Relaxed point defects in Sc2O3 (Ia-3)

Each is one defect in a periodic cell, named by the atoms that it adds and removes. Nearby atoms may have rearranged, and its site needn't be the most stable one. Unless it was free, the lattice is the bulk crystal's, which may come from another functional.

One O vacancy (O47Sc32), relaxed in r2SCAN:
79
Lattice="0 0 -9.8356 0 9.8356 0 9.8356 0 0" pbc="T T T"
Sc 7.375 5.273 -9.834
Sc 2.461 9.487 -9.829
Sc 4.916 2.461 -9.473
Sc 0 7.381 -9.483
O 6.432 3.749 -8.763
O 1.516 6.093 -8.769
O 8.319 8.671 -8.766
O 3.406 1.172 -8.719
O 8.773 1.523 -8.665
O 1.054 3.413 -8.674
O 5.984 6.44 -8.667
O 3.837 8.301 -8.683
O 6.098 1.062 -8.328
O 3.74 3.865 -8.327
O 8.664 5.989 -8.317
O 1.168 8.777 -8.314
Sc 9.488 0.005 -7.377
Sc 2.435 2.482 -7.397
Sc 7.372 2.454 -7.372
Sc 0.346 4.927 -7.376
Sc 5.264 4.919 -7.375
Sc 2.458 7.384 -7.378
Sc 7.382 7.375 -7.374
Sc 4.602 9.801 -7.403
O 1.2 1.079 -6.439
O 8.661 3.852 -6.437
O 3.748 5.998 -6.438
O 6.101 8.758 -6.436
O 5.978 3.398 -6.081
O 1.067 6.444 -6.086
O 8.775 8.321 -6.086
O 8.331 1.172 -5.983
O 1.511 3.761 -5.987
O 6.435 6.085 -5.984
O 3.409 8.691 -5.996
Sc 0.004 2.466 -5.267
Sc 4.919 7.383 -5.27
Sc 2.441 0.335 -4.915
Sc 7.376 4.567 -4.915
Sc 2.462 5.273 -4.921
Sc 7.378 9.489 -4.918
Sc 4.927 2.464 -4.566
Sc 9.833 7.375 -4.563
O 8.315 6.09 -3.85
O 6.447 1.178 -3.845
O 3.403 3.754 -3.849
O 1.514 8.657 -3.845
O 1.058 1.516 -3.742
O 8.77 3.403 -3.748
O 3.852 6.443 -3.75
O 5.987 8.322 -3.749
O 3.754 1.072 -3.455
O 6.092 3.86 -3.393
O 1.17 5.983 -3.398
O 8.666 8.771 -3.396
Sc 0.351 0.001 -2.454
Sc 5.271 0.007 -2.467
Sc 2.46 2.461 -2.468
Sc 7.375 2.464 -2.456
Sc 4.565 4.918 -2.46
Sc 9.482 4.921 -2.459
Sc 2.459 7.378 -2.459
Sc 7.377 7.381 -2.459
O 8.669 1.072 -1.518
O 1.17 3.849 -1.529
O 6.087 5.988 -1.519
O 3.748 8.781 -1.526
O 5.98 1.524 -1.17
O 3.849 3.394 -1.17
O 8.768 6.441 -1.168
O 1.071 8.321 -1.163
O 1.53 1.174 -1.063
O 8.316 3.753 -1.065
O 3.399 6.089 -1.072
O 6.437 8.672 -1.071
Sc 9.834 2.463 -0.357
Sc 4.92 7.378 -0.36
Sc 7.381 0.354 -0.004
Sc 2.455 4.574 -0.009
